Relaxed surfaces of LuAsO4 (I41/a)

Miller indices refer to the conventional cell with roughly a = 4.9 Å, c = 11.0 Å. A slab's termination, or an adsorbate's site, needn't be the most stable one. Unless it was free, the lattice is the bulk crystal's, which may come from another functional.

A (001) slab (4 As, 4 Lu and 16 O atoms), relaxed in r2SCAN:
24
Lattice="4.9349 0 0 0 4.9349 0 0 0 25.2687" pbc="T T F"
O 3.639 0.333 7.599
O 1.296 2.134 7.599
As 2.467 1.234 8.408
Lu 0 3.701 8.581
O 1.657 0.017 9.33
O 3.278 2.45 9.33
O 0.759 2.496 10.405
O 4.176 4.906 10.405
Lu 2.467 3.701 11.246
As 0 1.234 11.256
O 1.254 0.484 12.122
O 3.681 1.984 12.122
O 1.254 2.951 13.146
O 3.681 4.451 13.146
Lu 2.467 1.234 14.023
As 0 3.701 14.013
O 0.759 0.029 14.864
O 4.176 2.438 14.864
O 1.657 2.485 15.939
O 3.278 4.918 15.939
Lu 0 1.234 16.687
As 2.467 3.701 16.86
O 3.639 2.8 17.67
O 1.296 4.602 17.67

A (112) slab (8 As, 8 Lu and 32 O atoms), relaxed in r2SCAN:
48
Lattice="6.5298 0 0 0 6.979 0 0 0 28.5345" pbc="T T F"
O 2.651 6.85 8.33
O 1.667 4.08 8.66
O 5.926 6.418 9.025
As 2.533 5.502 9.232
O 5.418 2.266 9.373
O 3.964 4.588 9.653
Lu 3.055 2.607 9.879
Lu 6.283 4.344 9.851
As 5.472 0.672 10.019
O 3.856 0.682 10.626
O 1.553 5.631 10.645
O 1.164 2.841 11.05
O 6.226 0.524 11.546
O 3.879 3.019 11.945
O 5.903 4.724 12.026
As 1.163 2.596 12.736
O 3.507 5.828 12.65
Lu 1.186 6.11 12.73
As 4.409 4.408 12.783
Lu 4.418 0.897 12.865
O 2.113 1.201 12.939
O 6.203 2.265 13.48
O 1.712 4.015 13.486
O 5.866 6.473 14.108
O 4.399 3.996 14.426
O 2.023 6.454 15.048
O 4.062 1.225 15.054
O 1.623 2.288 15.595
Lu 5.848 2.592 15.669
As 2.573 0.894 15.798
Lu 2.55 4.359 15.805
As 5.857 6.06 15.752
O 0.228 4.641 15.884
O 4.363 5.744 16.509
O 6.387 0.47 16.59
O 4.04 2.965 16.988
O 2.572 0.648 17.485
O 6.409 2.808 17.908
O 2.182 4.837 17.889
As 4.793 2.817 18.515
Lu 0.681 0.883 18.655
Lu 3.982 6.124 18.684
O 6.301 5.881 18.881
O 4.848 1.223 19.162
As 1.203 4.967 19.302
O 4.34 4.05 19.51
O 2.069 6.388 19.874
O 1.084 3.619 20.204
